Relaxed crystal structures

TiGeO3 (R-3), relaxed in rev-vdW-DF2:
{"group": "R-3", "cell": {"a": 5.01, "c": 19.629}, "sites": [["Ti", "6c", 0, 0, 0.162], ["Ge", "6c", 0, 0, 0.3956], ["O", "18f", -0.0006, 0.342, 0.5543]]}

Ge2O3 (R-3), relaxed in rev-vdW-DF2:
{"group": "R-3", "cell": {"a": 4.907, "c": 19.83}, "sites": [["Ge", "6c", 0, 0, 0.1668], ["Ge", "6c", 0, 0, 0.3966], ["O", "18f", 0.0005, 0.3531, 0.553]]}

SnGeO3 (R-3), relaxed in rev-vdW-DF2:
{"group": "R-3", "cell": {"a": 4.992, "c": 21.179}, "sites": [["Ge", "6c", 0, 0, 0.1667], ["Sn", "6c", 0, 0, 0.3958], ["O", "18f", 0.0004, 0.3661, 0.5498]]}

ZrGeO3 (R-3), relaxed in rev-vdW-DF2:
{"group": "R-3", "cell": {"a": 5.369, "c": 19.308}, "sites": [["Zr", "6c", 0, 0, 0.1676], ["Ge", "6c", 0, 0, 0.3939], ["O", "18f", 0.0015, 0.3309, 0.5568]]}

ZrO2 (P42/mnm), relaxed in rev-vdW-DF2:
{"group": "P4_2/mnm", "cell": {"a": 4.877, "c": 3.259}, "sites": [["Zr", "2a", 0, 0, 0], ["O", "4f", 0.3056, 0.3056, 0]]}

PbGeO3 (R-3), relaxed in rev-vdW-DF2:
{"group": "R-3", "cell": {"a": 5.075, "c": 20.939}, "sites": [["Ge", "6c", 0, 0, 0.1666], ["Pb", "6c", 0, 0, 0.3926], ["O", "18f", -0.0001, 0.3782, 0.5508]]}

GeSiO3 (R-3), relaxed in rev-vdW-DF2:
{"group": "R-3", "cell": {"a": 4.665, "c": 19.823}, "sites": [["Si", "6c", 0, 0, 0.1667], ["Ge", "6c", 0, 0, 0.3974], ["O", "18f", 0.0003, 0.3621, 0.5495]]}
